Relaxed surfaces of TiNb3S6 (P6322)

Miller indices refer to the conventional cell with roughly a = 5.8 Å, c = 12.3 Å. A slab's termination, or an adsorbate's site, needn't be the most stable one. Unless it was free, the lattice is the bulk crystal's, which may come from another functional.

A (0001) slab (12 Nb, 24 S and 4 Ti atoms, net moment 4.7 μB), relaxed in r2SCAN:
40
Lattice="5.7942 0 0 0.0017 10.0349 0 0 0 27.3078" pbc="T T F"
Ti 2.919 1.673 7.6
S 3.874 0 8.999
S 0.983 1.663 8.997
S 3.854 3.358 9
S 0.971 5.034 8.983
S 3.86 6.682 8.99
S 0.957 8.352 8.983
Nb 0.02 3.365 10.538
Nb 2.881 8.343 10.533
Nb 2.907 1.674 10.62
Nb 2.879 5.039 10.56
Nb 5.79 6.69 10.554
Nb 0.024 10.016 10.564
S 0.952 1.678 12.137
S 3.872 3.375 12.133
S 0.959 5.023 12.14
S 3.858 6.699 12.134
S 0.971 8.351 12.137
S 3.879 10.01 12.13
Ti 5.788 3.344 13.655
Ti 2.904 8.362 13.653
S 1.941 0.001 15.171
S 4.833 1.676 15.172
S 1.932 3.332 15.17
S 4.819 4.986 15.18
S 1.945 6.688 15.17
S 4.818 8.39 15.175
Nb 0.018 0.02 16.748
Nb 2.876 4.998 16.745
Nb 5.787 6.691 16.688
Nb 2.905 1.674 16.754
Nb 0.02 3.321 16.775
Nb 2.879 8.378 16.772
S 1.929 0.016 18.324
S 4.833 1.664 18.318
S 1.943 3.335 18.326
S 4.821 5.015 18.308
S 1.914 6.678 18.314
S 4.839 8.376 18.308
Ti 5.772 6.692 19.708

A (0001) slab with H added as an adsorbate (1 H, 24 Nb, 48 S and 8 Ti atoms, net moment 8.5 μB), relaxed in r2SCAN with the first 42 atoms held:
81
Lattice="-5.7925 10.0349 0 -5.7959 -10.0349 0 0 0 27.3078" pbc="T T F"
Ti -8.669 1.673 6.35
Ti -2.875 1.673 6.35
S -4.825 -5.001 7.733
S -7.73 -3.353 7.74
S -1.936 -3.353 7.74
S -4.839 -1.683 7.733
S -7.714 0 7.749
S -1.92 0 7.749
S -10.605 1.663 7.747
S -4.811 1.663 7.747
S -7.734 3.358 7.75
S -1.94 3.358 7.75
S -4.824 5.034 7.733
S -4.837 8.352 7.733
Nb -5.776 -6.669 9.288
Nb -2.917 -4.996 9.31
Nb -5.8 -3.345 9.304
Nb -8.709 -1.692 9.283
Nb -2.915 -1.692 9.283
Nb -11.566 -0.018 9.314
Nb -5.772 -0.018 9.314
Nb -5.774 3.365 9.288
Nb -2.915 5.039 9.31
Nb -5.798 6.69 9.304
Nb -8.681 1.674 9.37
Nb -2.887 1.674 9.37
S -4.844 -8.357 10.887
S -7.718 -6.66 10.883
S -4.837 -5.011 10.89
S -7.732 -3.336 10.884
S -1.938 -3.336 10.884
S -4.825 -1.684 10.887
S -7.711 -0.025 10.88
S -1.917 -0.025 10.88
S -4.842 1.678 10.887
S -7.716 3.375 10.883
S -4.835 5.023 10.89
S -4.823 8.351 10.887
Ti -5.802 -6.691 12.405
Ti -8.686 -1.673 12.403
Ti -2.892 -1.673 12.403
Ti -5.8 3.344 12.405
S -6.755 -8.362 13.92
S -6.771 -5.049 13.927
S -9.646 -3.344 13.927
S -3.853 -3.347 13.914
S -6.777 -1.643 13.93
S -0.982 -1.647 13.927
S -9.647 -0.001 13.924
S -3.86 0.009 13.909
S -6.755 1.683 13.919
S -9.658 3.334 13.918
S -3.866 3.334 13.916
S -6.771 4.998 13.93
Nb -5.805 -3.344 15.437
Nb -5.802 6.693 15.445
Nb -5.776 -6.711 15.523
Nb -2.919 -5.031 15.494
Nb -8.714 -1.654 15.529
Nb -2.925 -1.657 15.511
Nb -11.569 0.021 15.498
Nb -5.775 0.023 15.495
Nb -8.682 1.677 15.502
Nb -2.889 1.671 15.498
Nb -5.772 3.329 15.523
Nb -2.919 4.995 15.49
S -6.769 -5.016 17.057
S -3.884 -3.355 17.055
S -6.748 -1.662 17.061
S -0.971 -1.663 17.068
S -9.659 0.021 17.072
S -3.865 0.017 17.065
S -6.752 1.668 17.062
S -0.961 1.666 17.063
S -9.644 3.338 17.071
S -3.849 3.331 17.068
S -6.765 5.028 17.071
S -3.882 6.669 17.084
Ti -5.809 -3.345 18.468
Ti -5.835 6.696 18.484
H -6.113 6.421 20.201
